Relaxed surfaces of ZnIn2Te4 (I-4)

Miller indices refer to the conventional cell with roughly a = 6.1 Å, c = 12.2 Å. A slab's termination, or an adsorbate's site, needn't be the most stable one. Unless it was free, the lattice is the bulk crystal's, which may come from another functional.

A (101) slab (6 In, 12 Te and 3 Zn atoms), relaxed in r2SCAN+rVV10 with the first 9 atoms held:
21
Lattice="6.1572 0 0 -3.0786 6.8935 0 0 0 29.6912" pbc="T T F"
Te -1.448 3.269 11.503
Te 1.764 6.333 12.679
Zn 3.079 4.144 13.408
Te 1.448 2.095 13.855
In 3.079 0.01 14.786
Te -1.764 4.877 15.597
In 0 2.769 16.163
Te 4.709 0.519 17.012
Te 1.764 3.584 18.188
Te 4.767 2.116 7.03
Te 1.487 4.889 8.312
Zn 5.802 0.293 8.432
In 3.188 2.786 9.129
Te 1.449 0.808 10.225
In 0.006 5.472 10.611
Zn 3.126 1.46 18.889
Te -1.467 6.182 19.296
In 0.075 4.036 20.372
In 2.728 6.64 21.13
Te 4.358 2.1 21.202
Te 1.558 4.707 22.622

A (103) slab (8 In, 16 Te and 4 Zn atoms), relaxed in r2SCAN+rVV10 with the first 12 atoms held:
28
Lattice="6.1572 0 0 -3.0786 11.1059 0 0 0 27.1395" pbc="T T F"
In 3.079 4.291 10.968
Te 1.314 6.402 11.522
In 3.079 8.563 11.823
Te 1.448 10.836 12.049
Zn 0 1.73 12.678
Te 4.843 3.994 13.131
Te -1.448 7.902 14.009
In 0 10.276 14.387
Te 1.314 1.282 14.942
In 3.079 3.443 15.242
Te 1.448 5.716 15.469
Zn 3.079 7.716 16.097
Te 1.399 7.038 6.974
Te 4.664 0.51 7.296
In 2.646 9.182 7.977
Te 4.48 4.792 8.563
In -0.339 2.39 8.856
Zn 0.077 6.764 9.183
Te -1.323 9.062 9.675
Te 1.709 1.835 10.598
Te 1.79 10.017 16.53
Te 4.747 2.796 17.384
In 0.066 5.188 17.918
In -0.408 9.664 18.222
Te -1.817 7.28 18.398
Zn 2.674 2.768 19.002
Te 1.515 0.556 19.549
Te 1.667 4.838 20.076

A (110) slab (8 In, 16 Te and 4 Zn atoms), relaxed in r2SCAN+rVV10 with the first 14 atoms held:
28
Lattice="7.5497 0 0 -2.5282 7.1138 0 0 0 29.8966" pbc="T T F"
Te 3.974 2.798 11.524
In 3.775 0 11.618
Te -1.323 5.989 11.713
Te -0.134 2.643 13.572
Zn 0 0 13.795
In 2.511 3.557 13.795
Te 2.486 6.355 14.019
Te -1.065 6.355 15.878
In -1.264 3.557 15.972
Te 3.716 2.432 16.067
Te 2.377 6.2 17.925
In 0 0 18.149
Zn 2.511 3.557 18.149
Te -0.024 2.798 18.373
Te -1.095 6.363 7.148
Te 3.6 2.48 7.224
In 5.857 3.795 7.813
Te 2.379 6.207 9.221
Zn 2.557 3.545 9.333
In 0.01 0.005 9.383
Te 0.047 2.775 9.758
In 3.749 0.067 20.279
Te 4.002 2.858 20.273
Te -1.328 5.994 20.471
In 1.96 3.693 21.932
Zn 7.302 0.309 22.034
Te 2.433 6.376 22.719
Te -0.085 2.521 23.221

A (231) slab (14 In, 28 Te and 7 Zn atoms), relaxed in r2SCAN+rVV10 with the first 20 atoms held:
49
Lattice="7.5497 0 0 -2.5456 18.3096 0 0 0 27.7588" pbc="T T F"
In 0 1.035 11.797
Te 2.644 1.976 11.797
Te 3.558 9.223 12.131
Te 5.029 16.574 12.245
Zn 2.493 15.89 12.642
Te 1.305 6.078 12.706
In 6.286 5.008 13.065
In -0.017 12.435 13.488
Te 2.627 13.376 13.488
Te 6.086 2.313 13.823
Te 0.007 9.664 13.936
Zn 5.021 8.98 14.334
Te 1.288 17.478 14.397
In -1.282 16.408 14.757
In 2.511 5.525 15.18
Te 5.155 6.466 15.18
Te -1.481 13.713 15.514
Te 2.535 2.755 15.628
Zn 0 2.071 16.026
Te 3.816 10.568 16.089
Te 2.535 0.789 7.147
Te 5.025 15.611 7.523
Zn -2.149 18.067 8.066
Te 2.533 12.135 8.881
In 2.865 14.965 8.906
Te 0.006 8.838 9.121
Te 6.426 1.53 9.274
In 3.777 0.598 9.539
Zn 0.213 11.264 9.787
Te 5.119 5.252 10.466
Te 0.992 16.186 10.465
In 5.485 8.037 10.59
Te -1.206 13.038 10.981
Zn 2.816 4.477 11.425
In 3.797 11.93 11.396
In 1.259 9.364 16.486
In 2.463 16.997 16.934
Te -2.412 17.857 16.862
Te 1.227 6.765 17.287
Te 2.404 14.198 17.286
In 4.284 2.252 17.772
Zn -0.105 13.546 17.844
Te 6.555 3.638 17.866
In 5.099 10.46 18.499
Te 0.234 10.92 18.62
Te 1.059 18.216 18.963
In 4.111 13.733 19.425
Te -1.121 15.024 19.7
Te 3.612 11.273 20.611

A (231) slab (20 In, 40 Te and 10 Zn atoms), relaxed in r2SCAN+rVV10 with the first 19 atoms held:
70
Lattice="7.5497 0 0 -2.5456 18.3096 0 0 0 32.8334" pbc="T T F"
Zn 5.021 8.98 14.334
Te 1.288 17.478 14.397
In -1.282 16.408 14.757
In 2.511 5.525 15.18
Te 5.155 6.466 15.18
Te -1.481 13.713 15.514
Te 2.535 2.755 15.628
Zn 0 2.071 16.026
Te 3.816 10.568 16.089
In 1.247 9.498 16.448
In 2.493 16.925 16.871
Te -2.412 17.866 16.871
Te 1.047 6.803 17.206
Te 2.518 14.155 17.319
Zn -0.017 13.47 17.717
Te 6.344 3.658 17.781
In 3.775 2.588 18.14
In 5.021 10.016 18.563
Te 0.116 10.956 18.563
Te 2.523 0.717 7.071
Te 5.008 15.552 7.507
Zn -2.152 18.008 8.034
Te 2.52 12.061 8.892
In 2.865 14.88 8.906
Te -0.045 8.782 9.144
Te 6.427 1.502 9.216
In 3.8 0.496 9.434
Zn 0.193 11.205 9.812
Te 5.107 5.185 10.541
Te 1 16.133 10.453
In 5.434 7.977 10.618
Te -1.209 13.001 10.992
In 3.792 11.897 11.41
Zn 2.811 4.349 11.497
In -0.016 1.031 11.744
Te 2.693 1.809 11.743
Te 3.495 9.188 12.124
Te 5.023 16.564 12.204
Te 1.303 6.088 12.641
Zn 2.483 15.91 12.666
In 6.323 4.935 13.131
In -0.007 12.472 13.522
Te 2.649 13.375 13.493
Te 6.084 2.255 13.803
Te 0.001 9.68 13.878
Te 1.034 18.204 18.865
Te 5.079 7.25 18.98
Zn 2.591 6.464 19.356
Te -1.25 15.048 19.421
In 3.726 14.033 19.894
In -0.03 3.165 20.333
Te 2.669 4.026 20.271
Te -0.051 0.38 20.613
Te 3.583 11.302 20.587
Te 1.249 8.111 20.928
Zn 2.434 18.053 21.198
In 6.272 6.952 21.532
In -0.074 14.588 21.966
Te 2.583 15.49 21.976
Te -0.101 11.793 22.321
Te 6.28 4.39 22.454
In -0.859 18.149 22.756
Zn 4.952 11.125 22.918
Te 3.922 1.283 22.98
In 2.534 8.08 23.336
Te 5.22 8.496 23.655
Te -1.521 15.806 23.963
In 1.614 11.305 24.45
Te 3.925 12.593 24.778
Te 1.044 8.804 25.491

A (111) slab (10 In, 20 Te and 5 Zn atoms), relaxed in r2SCAN+rVV10 with the first 14 atoms held:
35
Lattice="8.7075 0 0 -4.3538 13.0814 0 0 0 24.3321" pbc="T T F"
Te -0.224 0.847 10.432
Te 4.577 0.784 10.61
In 2.177 2.184 11.004
Te -2.082 10.167 11.276
Te 2.082 10.018 11.697
Zn 0 11.632 12.03
In 4.354 11.632 12.03
Te 4.13 6.664 12.484
Te 0.224 6.6 12.663
In -2.177 8 13.057
Te 6.625 2.901 13.328
Te 2.082 2.752 13.75
Zn 0 4.367 14.083
In 4.354 4.367 14.083
Te -2.237 11.93 6.795
Te 2.354 11.443 7.325
In -0.09 12.336 8.326
Zn -4.153 12.491 8.33
Te 4.785 7.826 8.396
Te -0.166 8.181 8.412
In 2.402 8.956 8.784
Te 2.4 4.328 9.223
In 0.075 5.833 9.806
Te 6.616 4.168 10.035
Zn 4.572 5.795 9.961
In 0.79 9.23 14.422
Te -0.072 12.009 14.672
In 6.505 0.56 14.805
Te -4.019 12.411 14.764
Zn 4.74 9.937 15.547
Te -1.845 8.497 15.755
Te -0.055 5.121 16.589
In 2.436 6.065 16.571
Te 2.578 8.917 16.575
Te 4.781 4.771 16.789

A (102) slab (10 In, 20 Te and 5 Zn atoms), relaxed in r2SCAN+rVV10 with the first 7 atoms held:
35
Lattice="6.1572 0 0 0 17.4302 0 0 0 23.4082" pbc="T T F"
Te 4.527 6.646 11.528
In 0 0.015 11.751
In 0 4.373 11.751
Zn 0 8.73 11.751
Te 4.843 11.038 11.752
Te 4.709 15.043 11.846
Te 4.393 2.194 11.881
Te 4.817 6.486 6.534
Te 4.603 15.186 7.137
Te 4.541 10.916 7.211
Te 4.391 2.008 7.286
In 5.726 4.238 7.849
In 5.816 8.552 7.919
Zn 5.76 13.137 7.986
Te 1.366 0.084 9.307
In 3.163 15.366 9.442
Zn 3.091 2.095 9.521
Te 1.742 4.476 9.548
In 3.024 10.915 9.618
Te 1.728 8.42 9.721
Te 1.38 13.125 9.842
Te 1.564 13.165 13.646
Te 1.809 0.216 13.918
Zn 3.059 15.322 13.898
Te 1.634 4.141 14.005
In 3.082 6.588 14.019
In 3.106 10.743 13.982
Te 1.21 8.709 14.128
In 5.76 13.085 15.529
In 5.819 0.282 15.647
Zn 5.743 4.441 15.607
Te 4.685 6.661 16.203
Te 4.376 15.381 16.26
Te 4.534 10.849 16.368
Te 4.699 2.399 16.773

A (305) slab (14 In, 28 Te and 7 Zn atoms), relaxed in r2SCAN+rVV10 with the first 19 atoms held:
49
Lattice="6.1572 0 0 -3.0786 24.0691 0 0 0 25.1164" pbc="T T F"
Te 4.527 11.325 10.5
Zn 0 13.421 10.534
In 0 9.081 10.929
In 0 4.742 11.323
Te 4.393 6.923 11.255
Te 4.709 2.357 11.635
Te 1.764 22.43 11.903
Te 1.448 18.035 12.078
Zn 3.079 20.131 12.112
In 3.079 15.792 12.507
Te 1.314 13.634 12.833
In 3.079 11.452 12.901
Te 1.631 9.068 13.213
Te 1.764 5.071 13.481
Te 1.448 0.677 13.656
Zn 3.079 2.773 13.69
In 0 22.502 14.085
Te -1.764 20.344 14.41
In 0 18.163 14.479
Te 4.615 2.148 6.955
Te 1.583 17.478 7.241
Te 1.465 21.978 7.378
Zn 5.766 0.174 7.984
Te 1.32 13.041 8.317
In 2.715 19.666 8.292
Te 1.51 8.983 8.647
In 2.608 15.334 8.65
Te 1.384 4.605 8.878
In 3.162 2.456 9.238
Zn 2.58 6.86 9.401
Te 1.38 0.288 9.846
In -0.055 22.133 9.783
Te -1.366 19.658 10.085
Te -1.352 15.758 10.295
Te -1.453 15.743 14.77
Te 4.639 7.377 15.119
Te -1.28 11.844 15.063
Zn 0.009 9.544 15.244
In 5.71 0.669 15.632
In 0.032 5.042 15.685
Te 4.294 3.005 16.088
Zn 2.648 16.227 16.311
Te 1.438 22.499 16.476
Te 1.531 18.451 16.72
In 2.716 12.073 16.757
In 2.69 7.44 17.022
Te 1.319 9.772 17.607
Te 1.533 14.284 17.593
Te 1.449 5.277 18.064

A (100) slab (8 In, 16 Te and 4 Zn atoms), relaxed in r2SCAN+rVV10:
28
Lattice="6.1572 0 0 0 12.3356 0 0 0 27.1046" pbc="T T F"
Te 1.602 7.512 7.132
Te 4.681 10.936 7.067
In 0.019 9.164 8.583
Zn 2.698 6.654 9.224
In 3.458 11.84 9.281
Te 1.475 4.538 10.213
Te 4.823 1.678 10.362
Te 4.496 7.927 10.564
Te 1.449 10.628 10.665
Zn 0.004 0.058 12.019
In 3.052 3.099 12.046
In 6.133 6.157 11.972
Te 4.521 10.732 13.327
Te 1.765 7.787 13.429
Te 1.314 1.619 13.676
Te 4.715 4.564 13.778
Zn 3.074 6.226 15.086
In 0.027 9.267 15.058
In 3.103 12.325 15.132
Te 1.629 4.46 16.439
Te 4.74 1.759 16.54
Te 4.413 7.846 16.743
Te 1.603 10.706 16.892
In 5.777 5.672 17.824
Zn 0.381 0.487 17.881
In 3.06 2.996 18.522
Te 1.477 1.344 19.972
Te 4.555 4.768 20.037

A (121) slab (8 In, 16 Te and 4 Zn atoms), relaxed in r2SCAN+rVV10 with the first 11 atoms held:
28
Lattice="7.5497 0 0 -0.0174 11.5247 0 0 0 26.0563" pbc="T T F"
Te 2.644 2.575 11.557
In 0 1.645 11.695
Te 1.305 6.766 11.854
In 6.286 5.76 12.367
Te 0.007 10.494 12.545
Zn 5.021 9.876 13.039
Te 6.086 3.206 13.511
Te 5.155 7.513 14.244
In 2.511 6.583 14.382
Te 3.833 0.179 14.542
In 1.247 10.698 15.054
Te 2.53 0.8 7.125
Te -0.001 8.926 8.02
Zn 0.378 11.432 8.188
Te 6.42 1.828 9.14
In 3.784 0.901 9.511
In 5.392 8.473 9.482
Te 5.098 5.66 9.783
Zn 2.827 5.003 10.833
Te 3.506 9.893 10.851
Te 2.424 3.917 15.226
Zn 7.433 3.426 15.847
Te 1.262 8.21 16.249
In 5.085 0.451 16.948
Te 0.222 0.951 16.999
In 4.138 3.834 17.417
Te 6.427 5.204 17.431
Te 3.635 1.576 18.943

A (301) slab (12 In, 24 Te and 6 Zn atoms), relaxed in r2SCAN+rVV10 with the first 18 atoms held:
42
Lattice="6.1572 0 0 -3.0786 18.7578 0 0 0 28.2878" pbc="T T F"
In 0 18.253 11.547
Te -1.631 10.341 11.563
Te 1.314 13.512 12.411
Zn 3.079 5.579 12.559
Te -1.448 16.352 13.02
In 0 8.621 13.066
Te 4.843 0.868 13.244
Te 1.448 3.752 13.588
In 3.079 11.663 13.572
Te 4.393 6.923 14.436
Zn 3.079 17.747 14.584
Te 1.631 9.762 15.044
In 3.079 2.032 15.09
Te -1.314 13.037 15.268
In 0 5.074 15.596
Te 1.448 15.92 15.612
Te 1.314 0.333 16.46
Zn 0 11.158 16.609
Te 4.76 1.658 6.965
Te 1.653 5.006 7.455
In 3.087 2.952 8.643
Zn 5.75 0.382 8.897
Te -1.586 13.892 9.03
Te 1.413 16.937 9.517
In 0.377 5.476 9.762
Te 1.415 1.438 10.413
Zn -0.452 12.556 10.81
Te 4.529 4.073 10.949
In 3.117 15.196 10.935
Te 1.74 7.456 11.185
Te 4.675 3.179 17.099
In 3.061 14.122 17.161
Te 1.641 6.547 17.315
In -0.429 16.855 17.329
Te -1.474 9.215 17.656
Zn 3.443 5.084 18.433
Te 1.262 12.481 18.557
In 2.675 10.174 19.225
Te -1.694 15.409 19.204
In -0.037 7.432 19.474
Te 4.527 5.58 20.643
Te 1.46 8.92 21.266

A (305) slab (14 In, 28 Te and 7 Zn atoms), relaxed in r2SCAN+rVV10 with the first 21 atoms held:
49
Lattice="6.1572 0 0 -3.0786 24.0691 0 0 0 26.6942" pbc="T T F"
In 0 4.742 11.323
Te 4.393 6.923 11.255
Te 4.709 2.357 11.635
Te 1.764 22.43 11.903
Te 1.448 18.035 12.078
Zn 3.079 20.131 12.112
In 3.079 15.792 12.507
Te 1.314 13.634 12.833
In 3.079 11.452 12.901
Te 1.631 9.068 13.213
Te 1.764 5.071 13.481
Te 1.448 0.677 13.656
Zn 3.079 2.773 13.69
In 0 22.502 14.085
Te -1.764 20.344 14.41
In 0 18.163 14.479
Te -1.448 15.778 14.791
Te -1.314 11.782 15.059
Te 4.527 7.387 15.234
Zn 0 9.483 15.268
In 0 5.144 15.662
Te 4.622 1.621 6.97
Te 2.29 21.313 7.989
Zn 2.824 23.92 8.195
Te 1.523 8.896 8.546
Te 1.427 4.509 8.869
In 3.236 2.363 9.21
Zn 2.598 6.792 9.393
Te -2.007 19.894 9.596
In 0.05 21.876 9.792
Te 1.597 0.137 9.923
Te -1.603 15.724 10.188
Te 4.467 11.343 10.456
In 0.038 9.132 10.819
Zn -0.485 13.605 10.972
In 5.716 0.718 15.639
Te 4.296 3.039 16.069
Te 1.436 22.537 16.486
Te 1.519 14.092 16.694
Te 1.615 18.493 16.716
Zn 3.035 16.291 16.848
In 2.614 7.431 17.19
In 3.094 11.82 17.281
Te 1.202 9.729 17.682
In -1.079 19.313 18.021
Te 1.421 5.165 18.054
In -0.446 14.277 18.613
Te -1.84 16.539 19.16
Te -1.507 11.947 19.565
